Relaxed structures: HfTiGaC

In HfTiGaC, one C atom in 8 (next to 6 Ti) was replaced by B, Si or Ge. All runs used one cell of 32 atoms, in which the atoms and the lattice relaxed.

HfTiGaC (P-3m1), relaxed in r2SCAN:
{"group": "P-3m1", "cell": {"a": 3.184, "c": 13.632}, "sites": [["C", "1a", 0, 0, 0], ["C", "1b", 0, 0, 0.5], ["Ga", "2d", "1/3", "2/3", 0.2606], ["Hf", "2d", "1/3", "2/3", 0.9068], ["Ti", "2d", "1/3", "2/3", 0.5817]]}

HfTiGaC (P-3m1), relaxed in PBEsol:
{"group": "P-3m1", "cell": {"a": 3.159, "c": 13.584}, "sites": [["C", "1a", 0, 0, 0], ["C", "1b", 0, 0, 0.5], ["Ga", "2d", "1/3", "2/3", 0.739], ["Hf", "2d", "1/3", "2/3", 0.0932], ["Ti", "2d", "1/3", "2/3", 0.4187]]}

HfTiGaC (P-3m1), relaxed in r2SCAN+D3(BJ)-ATM:
{"group": "P-3m1", "cell": {"a": 3.175, "c": 13.582}, "sites": [["C", "1a", 0, 0, 0], ["C", "1b", 0, 0, 0.5], ["Ga", "2d", "1/3", "2/3", 0.2608], ["Hf", "2d", "1/3", "2/3", 0.9064], ["Ti", "2d", "1/3", "2/3", 0.582]]}

B substituting for C (next to 6 Ti) in HfTiGaC (P-3m1), 1 in 8, relaxed in r2SCAN:
{"group": "P-3m1", "cell": {"a": 6.39, "c": 13.659}, "sites": [["B", "1b", 0, 0, 0.5], ["C", "1a", 0, 0, 0], ["C", "3e", 0, 0.5, 0], ["C", "3f", 0, 0.5, 0.5], ["Ga", "2d", "1/3", "2/3", 0.2588], ["Ga", "6i", 0.1686, 0.3371, 0.7398], ["Hf", "2d", "1/3", "2/3", 0.9076], ["Hf", "6i", 0.1665, 0.3331, 0.0932], ["Ti", "2d", "1/3", "2/3", 0.5815], ["Ti", "6i", 0.1701, 0.3402, 0.4168]]}

B substituting for C (next to 6 Ti) in HfTiGaC (P-3m1), 1 in 8, relaxed in PBEsol:
{"group": "P-3m1", "cell": {"a": 6.34, "c": 13.613}, "sites": [["B", "1b", 0, 0, 0.5], ["C", "1a", 0, 0, 0], ["C", "3e", 0, 0.5, 0], ["C", "3f", 0, 0.5, 0.5], ["Ga", "2d", "1/3", "2/3", 0.2591], ["Ga", "6i", 0.168, 0.336, 0.7394], ["Hf", "2d", "1/3", "2/3", 0.9075], ["Hf", "6i", 0.1665, 0.3331, 0.0931], ["Ti", "2d", "1/3", "2/3", 0.5811], ["Ti", "6i", 0.1705, 0.341, 0.4172]]}

B substituting for C (next to 6 Ti) in HfTiGaC (P-3m1), 1 in 8, relaxed in r2SCAN+D3(BJ)-ATM:
{"group": "P-3m1", "cell": {"a": 6.372, "c": 13.608}, "sites": [["B", "1b", 0, 0, 0.5], ["C", "1a", 0, 0, 0], ["C", "3e", 0, 0.5, 0], ["C", "3f", 0, 0.5, 0.5], ["Ga", "2d", "1/3", "2/3", 0.259], ["Ga", "6i", 0.1685, 0.3369, 0.7397], ["Hf", "2d", "1/3", "2/3", 0.9073], ["Hf", "6i", 0.1665, 0.3331, 0.0936], ["Ti", "2d", "1/3", "2/3", 0.5817], ["Ti", "6i", 0.1701, 0.3401, 0.4166]]}

Si substituting for C (next to 6 Ti) in HfTiGaC (P-3m1), 1 in 8, relaxed in r2SCAN:
{"group": "P-3m1", "cell": {"a": 6.466, "c": 13.64}, "sites": [["C", "1a", 0, 0, 0], ["C", "3e", 0, 0.5, 0], ["C", "3f", 0, 0.5, 0.5], ["Ga", "2d", "1/3", "2/3", 0.2533], ["Ga", "6i", 0.1693, 0.3386, 0.7407], ["Hf", "2d", "1/3", "2/3", 0.9088], ["Hf", "6i", 0.1661, 0.3322, 0.0928], ["Si", "1b", 0, 0, 0.5], ["Ti", "2d", "1/3", "2/3", 0.582], ["Ti", "6i", 0.1818, 0.3636, 0.4122]]}

Si substituting for C (next to 6 Ti) in HfTiGaC (P-3m1), 1 in 8, relaxed in PBEsol:
{"group": "P-3m1", "cell": {"a": 6.415, "c": 13.588}, "sites": [["C", "1a", 0, 0, 0], ["C", "3e", 0, 0.5, 0], ["C", "3f", 0, 0.5, 0.5], ["Ga", "2d", "1/3", "2/3", 0.2533], ["Ga", "6i", 0.1679, 0.3359, 0.7402], ["Hf", "2d", "1/3", "2/3", 0.9084], ["Hf", "6i", 0.1661, 0.3323, 0.0926], ["Si", "1b", 0, 0, 0.5], ["Ti", "2d", "1/3", "2/3", 0.5815], ["Ti", "6i", 0.1823, 0.3646, 0.4125]]}

Si substituting for C (next to 6 Ti) in HfTiGaC (P-3m1), 1 in 8, relaxed in r2SCAN+D3(BJ)-ATM:
{"group": "P-3m1", "cell": {"a": 6.446, "c": 13.592}, "sites": [["C", "1a", 0, 0, 0], ["C", "3e", 0, 0.5, 0], ["C", "3f", 0, 0.5, 0.5], ["Ga", "2d", "1/3", "2/3", 0.2534], ["Ga", "6i", 0.1692, 0.3384, 0.7405], ["Hf", "2d", "1/3", "2/3", 0.9084], ["Hf", "6i", 0.1661, 0.3322, 0.0932], ["Si", "1b", 0, 0, 0.5], ["Ti", "2d", "1/3", "2/3", 0.5822], ["Ti", "6i", 0.1816, 0.3633, 0.4119]]}

Ge substituting for C (next to 6 Ti) in HfTiGaC (P-3m1), 1 in 8, relaxed in r2SCAN:
{"group": "P-3m1", "cell": {"a": 6.479, "c": 13.643}, "sites": [["C", "1a", 0, 0, 0], ["C", "3e", 0, 0.5, 0], ["C", "3f", 0, 0.5, 0.5], ["Ga", "2d", "1/3", "2/3", 0.2524], ["Ga", "6i", 0.1698, 0.3396, 0.7408], ["Ge", "1b", 0, 0, 0.5], ["Hf", "2d", "1/3", "2/3", 0.909], ["Hf", "6i", 0.1661, 0.3321, 0.0927], ["Ti", "2d", "1/3", "2/3", 0.5819], ["Ti", "6i", 0.1835, 0.3671, 0.4115]]}

Ge substituting for C (next to 6 Ti) in HfTiGaC (P-3m1), 1 in 8, relaxed in PBEsol:
{"group": "P-3m1", "cell": {"a": 6.427, "c": 13.59}, "sites": [["C", "1a", 0, 0, 0], ["C", "3e", 0, 0.5, 0], ["C", "3f", 0, 0.5, 0.5], ["Ga", "2d", "1/3", "2/3", 0.2524], ["Ga", "6i", 0.1684, 0.3367, 0.7404], ["Ge", "1b", 0, 0, 0.5], ["Hf", "2d", "1/3", "2/3", 0.9085], ["Hf", "6i", 0.1661, 0.3322, 0.0925], ["Ti", "2d", "1/3", "2/3", 0.5815], ["Ti", "6i", 0.184, 0.3681, 0.4118]]}

Ge substituting for C (next to 6 Ti) in HfTiGaC (P-3m1), 1 in 8, relaxed in r2SCAN+D3(BJ)-ATM:
{"group": "P-3m1", "cell": {"a": 6.459, "c": 13.594}, "sites": [["C", "1a", 0, 0, 0], ["C", "3e", 0, 0.5, 0], ["C", "3f", 0, 0.5, 0.5], ["Ga", "2d", "1/3", "2/3", 0.2525], ["Ga", "6i", 0.1696, 0.3392, 0.7406], ["Ge", "1b", 0, 0, 0.5], ["Hf", "2d", "1/3", "2/3", 0.9085], ["Hf", "6i", 0.1661, 0.3321, 0.0931], ["Ti", "2d", "1/3", "2/3", 0.5821], ["Ti", "6i", 0.1834, 0.3668, 0.4112]]}
